Relaxed structures: Pm-3m YPd3(110) on F-43m BP(110)

2 cells of YPd3(110) on 3 of BP(110), with [1-10] along [1-1-2]; the film is strained by −4.0% and −4.0% in the plane and +4.3% along its normal. The learned potential PET-MAD placed the film on the substrate, for up to three pairs of terminations. DFT then relaxed up to 6 Å on each side of the interface, with the rest of the substrate held and the rest of the film rigid, and the same atoms of each slab alone.

The interface (42 B, 42 P, 24 Pd and 8 Y atoms), relaxed in r2SCAN+rVV10:
116
Lattice="3.201 4.527 0 -6.4021 4.527 0 0 0 48" pbc="T T F"
P 0 1.087 7.422
P -3.201 5.614 7.422
P 0 5.614 7.422
B -1.599 2.029 7.893
B -4.801 6.556 7.893
B -1.599 6.556 7.893
B 0 0.004 9.141
B -3.201 4.531 9.141
B 0 4.531 9.141
P -4.801 3.427 9.163
P -1.6 3.427 9.163
P 1.601 3.427 9.163
P 0.001 1.128 10.761
B -1.599 2.262 10.774
P -3.2 5.655 10.761
P 0.001 5.655 10.761
B -4.801 6.789 10.774
B -1.6 6.789 10.774
B 0 0 12.367
P -4.802 3.395 12.367
P -1.601 3.395 12.367
P 1.601 3.395 12.367
B -3.201 4.527 12.367
B 0 4.527 12.367
P 0 1.132 13.968
B -1.6 2.264 13.968
B 1.6 2.263 13.968
P -3.201 5.659 13.968
P 0 5.659 13.968
B -1.601 6.79 13.968
B 0 0 15.569
P -4.802 3.395 15.569
P -1.601 3.395 15.569
P 1.601 3.395 15.569
B -3.201 4.527 15.569
B 0 4.527 15.569
P 0 1.132 17.169
B -1.6 2.264 17.169
B 1.6 2.263 17.169
P -3.201 5.659 17.169
P 0 5.659 17.169
B -1.601 6.79 17.169
B 0 0 18.77
P -4.802 3.395 18.77
P -1.601 3.395 18.77
P 1.601 3.395 18.77
B -3.201 4.527 18.77
B 0 4.527 18.77
P 0 1.132 20.37
B -1.6 2.264 20.37
B 1.6 2.263 20.37
P -3.201 5.659 20.37
P 0 5.659 20.37
B -1.601 6.79 20.37
B 0 0 21.971
P -4.802 3.395 21.971
P -1.601 3.395 21.971
P 1.601 3.395 21.971
B -3.201 4.527 21.971
B 0 4.527 21.971
P -0.001 1.135 23.567
B -1.598 2.266 23.571
B 1.6 2.265 23.567
P -3.202 5.66 23.576
P 0.002 5.66 23.581
B -1.6 6.79 23.572
B 0.001 0.001 25.159
P -4.806 3.401 25.173
P -1.602 3.402 25.178
P 1.606 3.396 25.173
B -3.2 4.518 25.169
B -0.002 4.532 25.193
B -4.78 6.729 26.734
P 0 1.153 26.754
B -1.601 2.256 26.755
P -3.189 5.633 26.792
P -0.018 5.705 26.811
B -1.619 6.803 26.771
P 1.636 3.437 28.228
B -0.003 4.395 28.196
B -0.045 0.037 28.307
B -3.156 4.444 28.325
P -1.568 3.332 28.427
P -1.706 7.921 28.414
Pd -0.695 1.477 29.93
Pd -2.249 6.109 29.934
Pd 0.79 3.629 30.297
Pd -3.741 3.908 30.354
Pd -4.692 6.03 31.626
Y 0.137 6.042 31.605
Y -3.091 8.289 31.586
Pd -1.467 3.799 31.691
Pd -0.663 1.518 33.094
Pd -3.886 3.768 33.136
Pd 0.935 3.795 33.135
Pd -2.285 6.049 33.1
Y -1.476 3.783 34.626
Y -4.675 6.043 34.622
Pd 0.124 6.046 34.609
Pd -3.076 8.308 34.611
Pd -0.674 1.52 36.11
Pd -3.876 3.783 36.11
Pd 0.924 3.781 36.11
Pd -2.277 6.045 36.11
Pd -1.475 3.783 37.646
Pd -4.676 6.046 37.646
Y 0.126 6.046 37.589
Y -3.075 8.309 37.589
Pd -0.668 1.529 39.15
Pd -3.869 3.793 39.15
Pd 0.918 3.772 39.144
Pd -2.283 6.035 39.144
Pd 0.125 6.046 40.498
Pd -3.076 8.309 40.498
Y -1.473 3.786 40.581
Y -4.674 6.05 40.581

The strained slab of Pm-3m YPd3(110) alone (24 Pd and 8 Y atoms), relaxed in r2SCAN+rVV10:
32
Lattice="3.201 4.527 0 -6.4021 4.527 0 0 0 24" pbc="T T F"
Pd -0.662 1.569 6.834
Pd -3.863 3.833 6.834
Pd 0.903 3.783 6.833
Pd -2.298 6.047 6.833
Pd -1.48 3.808 8.235
Pd -4.681 6.072 8.235
Y 0.121 6.072 8.201
Y -3.08 8.335 8.201
Pd -0.681 1.542 9.726
Pd -3.882 3.806 9.726
Pd 0.922 3.81 9.726
Pd -2.279 6.074 9.726
Y -1.48 3.808 11.206
Y -4.681 6.071 11.206
Pd 0.121 6.071 11.222
Pd -3.08 8.335 11.222
Pd -0.679 1.545 12.704
Pd -3.88 3.809 12.704
Pd 0.919 3.807 12.704
Pd -2.282 6.07 12.704
Pd -1.479 3.808 14.24
Pd -4.68 6.071 14.24
Y 0.121 6.071 14.183
Y -3.079 8.335 14.183
Pd -0.672 1.555 15.744
Pd -3.873 3.818 15.744
Pd 0.914 3.797 15.738
Pd -2.287 6.061 15.738
Pd 0.121 6.071 17.093
Pd -3.08 8.335 17.093
Y -1.477 3.812 17.175
Y -4.679 6.075 17.175

The interface (42 B, 42 P, 24 Pd and 8 Y atoms), relaxed in r2SCAN+rVV10:
116
Lattice="3.201 4.527 0 -6.4021 4.527 0 0 0 48" pbc="T T F"
P 0 1.087 7.064
P -3.201 5.614 7.064
P 0 5.614 7.064
B -1.599 2.029 7.535
B -4.801 6.556 7.535
B -1.599 6.556 7.535
B 0 0.004 8.783
P -4.801 3.427 8.805
P -1.6 3.427 8.805
P 1.601 3.427 8.805
B -3.201 4.531 8.783
B 0 4.531 8.783
P 0.001 1.128 10.403
B -1.599 2.262 10.416
P -3.2 5.655 10.403
P 0.001 5.655 10.403
B -4.801 6.789 10.416
B -1.6 6.789 10.416
B 0 0 12.009
P -4.802 3.395 12.009
P -1.601 3.395 12.009
P 1.601 3.395 12.009
B -3.201 4.527 12.009
B 0 4.527 12.009
P 0 1.132 13.61
B -1.6 2.264 13.61
B 1.6 2.263 13.61
P -3.201 5.659 13.61
P 0 5.659 13.61
B -1.601 6.79 13.61
B 0 0 15.21
P -4.802 3.395 15.21
P -1.601 3.395 15.21
P 1.601 3.395 15.21
B -3.201 4.527 15.21
B 0 4.527 15.21
P 0 1.132 16.811
B -1.6 2.264 16.811
B 1.6 2.263 16.811
P -3.201 5.659 16.811
P 0 5.659 16.811
B -1.601 6.79 16.811
B 0 0 18.411
P -4.802 3.395 18.411
P -1.601 3.395 18.411
P 1.601 3.395 18.411
B -3.201 4.527 18.411
B 0 4.527 18.411
P 0 1.132 20.012
B -1.6 2.264 20.012
B 1.6 2.263 20.012
P -3.201 5.659 20.012
P 0 5.659 20.012
B -1.601 6.79 20.012
B 0 0 21.612
P -4.802 3.395 21.612
P -1.601 3.395 21.612
P 1.601 3.395 21.612
B -3.201 4.527 21.612
B 0 4.527 21.612
P -0.001 1.132 23.218
B -1.6 2.264 23.219
P -3.2 5.657 23.212
P -0.002 5.661 23.22
B -4.801 6.787 23.203
B -1.601 6.792 23.215
P -1.598 3.392 24.834
P 1.592 3.397 24.796
B -3.199 4.519 24.804
B 0.001 4.527 24.816
B 3.194 4.521 24.82
P -1.6 7.92 24.83
B -1.604 2.271 26.449
B 1.592 2.257 26.368
P -3.213 5.67 26.399
B -1.595 6.748 26.399
P -0.009 1.128 26.452
P 0.009 5.638 26.452
B -3.258 4.503 27.922
P 1.62 3.332 28.017
B -3.165 8.92 27.954
P -1.634 3.425 28.122
B 0.019 4.528 28.067
P -1.552 7.833 28.108
Pd -4.925 5.722 29.23
Pd 0.219 6.275 29.421
Y -2.46 5.842 30.517
Pd -0.822 1.144 30.638
Y 0.554 3.551 30.634
Pd -4.264 3.652 30.732
Pd -1.798 3.559 32.118
Pd -4.93 5.845 32.171
Pd -0.161 5.808 32.168
Pd -3.384 8.056 32.199
Pd 0.623 3.568 33.641
Pd -2.539 5.816 33.624
Y -0.949 1.301 33.666
Y -4.164 3.568 33.7
Pd -1.754 3.565 35.159
Pd -4.955 5.828 35.159
Pd -0.154 5.828 35.159
Pd -3.355 8.092 35.159
Y 0.643 3.558 36.632
Y -2.558 5.822 36.632
Pd -0.957 1.296 36.683
Pd -4.158 3.559 36.683
Pd -0.134 5.855 38.142
Pd -3.336 8.119 38.142
Pd -1.767 3.548 38.168
Pd -4.968 5.811 38.168
Pd 0.676 3.605 39.495
Pd -2.525 5.869 39.495
Y -0.963 1.286 39.807
Y -4.164 3.549 39.807
Pd -1.554 3.848 40.941
Pd -4.755 6.112 40.941

The strained slab of Pm-3m YPd3(110) alone (24 Pd and 8 Y atoms), relaxed in r2SCAN+rVV10:
32
Lattice="3.201 4.527 0 -6.4021 4.527 0 0 0 25.6" pbc="T T F"
Pd -0.037 6.014 7.052
Pd -3.238 8.278 7.052
Y 0.587 3.502 8.205
Y -2.614 5.766 8.205
Pd -0.962 1.312 8.433
Pd -4.163 3.575 8.433
Pd -1.763 3.573 9.809
Pd -4.964 5.837 9.809
Pd -0.183 5.809 9.784
Pd -3.384 8.072 9.784
Y -0.977 1.29 11.342
Y -4.178 3.553 11.342
Pd 0.627 3.558 11.272
Pd -2.574 5.821 11.272
Pd -1.772 3.56 12.8
Pd -4.974 5.824 12.8
Pd -0.172 5.824 12.8
Pd -3.373 8.087 12.8
Pd -0.976 1.292 14.325
Pd -4.177 3.555 14.325
Y 0.625 3.554 14.274
Y -2.576 5.817 14.274
Pd -1.785 3.543 15.809
Pd -4.986 5.807 15.809
Pd -0.153 5.851 15.784
Pd -3.354 8.114 15.784
Pd 0.657 3.601 17.137
Pd -2.543 5.864 17.137
Y -0.982 1.281 17.448
Y -4.183 3.545 17.448
Pd -1.573 3.844 18.583
Pd -4.774 6.107 18.583

The interface (42 B, 42 P, 24 Pd and 8 Y atoms), relaxed in r2SCAN+rVV10:
116
Lattice="3.201 4.527 0 -6.4021 4.527 0 0 0 48" pbc="T T F"
P 0 1.087 7.255
P -3.201 5.614 7.255
P 0 5.614 7.255
B -1.599 2.029 7.725
B -4.801 6.556 7.725
B -1.599 6.556 7.725
B 0 0.004 8.973
P -4.801 3.427 8.996
P -1.6 3.427 8.996
P 1.601 3.427 8.996
B -3.201 4.531 8.973
B 0 4.531 8.973
P 0.001 1.128 10.593
B -1.599 2.262 10.606
P -3.2 5.655 10.593
P 0.001 5.655 10.593
B -4.801 6.789 10.606
B -1.6 6.789 10.606
B 0 0 12.2
P -4.802 3.395 12.2
P -1.601 3.395 12.2
P 1.601 3.395 12.2
B -3.201 4.527 12.2
B 0 4.527 12.2
P 0 1.132 13.8
B -1.6 2.264 13.8
B 1.6 2.263 13.8
P -3.201 5.659 13.8
P 0 5.659 13.8
B -1.601 6.79 13.8
B 0 0 15.401
P -4.802 3.395 15.401
P -1.601 3.395 15.401
P 1.601 3.395 15.401
B -3.201 4.527 15.401
B 0 4.527 15.401
P 0 1.132 17.001
B -1.6 2.264 17.001
B 1.6 2.263 17.001
P -3.201 5.659 17.001
P 0 5.659 17.001
B -1.601 6.79 17.001
B 0 0 18.602
P -4.802 3.395 18.602
P -1.601 3.395 18.602
P 1.601 3.395 18.602
B -3.201 4.527 18.602
B 0 4.527 18.602
P 0 1.132 20.202
B -1.6 2.264 20.202
B 1.6 2.263 20.202
P -3.201 5.659 20.202
P 0 5.659 20.202
B -1.601 6.79 20.202
B 0 0 21.803
P -4.802 3.395 21.803
P -1.601 3.395 21.803
P 1.601 3.395 21.803
B -3.201 4.527 21.803
B 0 4.527 21.803
P 0.002 1.137 23.409
B -1.599 2.268 23.4
P -3.204 5.657 23.42
P 0.003 5.665 23.394
B -4.797 6.794 23.403
B -1.602 6.789 23.402
B 0.005 0.011 25.014
P -1.601 3.406 25.003
P 1.614 3.396 25.007
B -3.205 4.517 25.031
B 0.008 4.524 24.977
P -1.611 7.922 25.01
P 0.007 1.163 26.622
B -1.585 2.276 26.585
P -0.002 5.692 26.577
B -4.786 6.776 26.597
B -1.624 6.757 26.583
P -3.2 5.626 26.685
B -0.019 4.358 27.896
B -0.009 0.047 28.189
P 1.626 3.421 28.201
P -1.625 7.935 28.168
P -1.597 3.319 28.32
B -3.219 4.427 28.27
Pd -0.823 1.546 29.794
Pd -4.74 4.549 30.248
Y -3.151 6.746 30.282
Y 0.139 4.386 30.487
Pd -2.327 4.445 31.785
Pd -0.695 6.719 31.817
Pd 0.954 2.122 31.922
Pd 2.579 4.372 31.932
Y -1.486 2.157 33.322
Pd 0.106 4.426 33.318
Y -4.645 4.404 33.448
Pd -3.037 6.657 33.353
Pd 0.927 2.166 34.846
Pd -2.245 4.399 34.871
Pd 2.525 4.42 34.85
Pd -0.652 6.659 34.87
Pd -1.461 2.148 36.338
Pd -4.662 4.412 36.338
Y 0.14 4.41 36.377
Y -3.062 6.674 36.377
Pd 0.936 2.143 37.836
Pd -2.265 4.407 37.836
Pd 2.544 4.418 37.836
Pd -0.657 6.682 37.836
Pd 0.141 4.413 39.315
Pd -3.06 6.677 39.315
Y -1.46 2.148 39.37
Y -4.661 4.411 39.37
Pd 0.959 2.176 40.743
Pd -2.242 4.439 40.743
Pd 2.521 4.384 40.744
Pd -0.68 6.648 40.744

The strained slab of Pm-3m YPd3(110) alone (24 Pd and 8 Y atoms), relaxed in r2SCAN+rVV10:
32
Lattice="3.201 4.527 0 -6.4021 4.527 0 0 0 24" pbc="T T F"
Pd -1.429 2.185 6.889
Pd -4.63 4.449 6.889
Y 0.172 4.449 6.867
Y -3.029 6.712 6.867
Pd 0.974 2.188 8.237
Pd 2.571 4.446 8.238
Pd -2.227 4.451 8.237
Pd -0.63 6.71 8.238
Y -1.429 2.185 9.838
Y -4.63 4.449 9.838
Pd 0.171 4.449 9.755
Pd -3.03 6.712 9.755
Pd 0.977 2.192 11.287
Pd 2.567 4.441 11.287
Pd -2.224 4.455 11.287
Pd -0.634 6.705 11.287
Pd -1.429 2.185 12.767
Pd -4.63 4.449 12.767
Y 0.171 4.447 12.807
Y -3.029 6.711 12.807
Pd 0.968 2.18 14.265
Pd -2.233 4.444 14.265
Pd 2.576 4.455 14.265
Pd -0.625 6.719 14.265
Pd 0.173 4.45 15.744
Pd -3.028 6.714 15.744
Y -1.428 2.185 15.799
Y -4.629 4.449 15.799
Pd 0.991 2.213 17.172
Pd 2.553 4.421 17.173
Pd -2.21 4.476 17.172
Pd -0.648 6.685 17.173
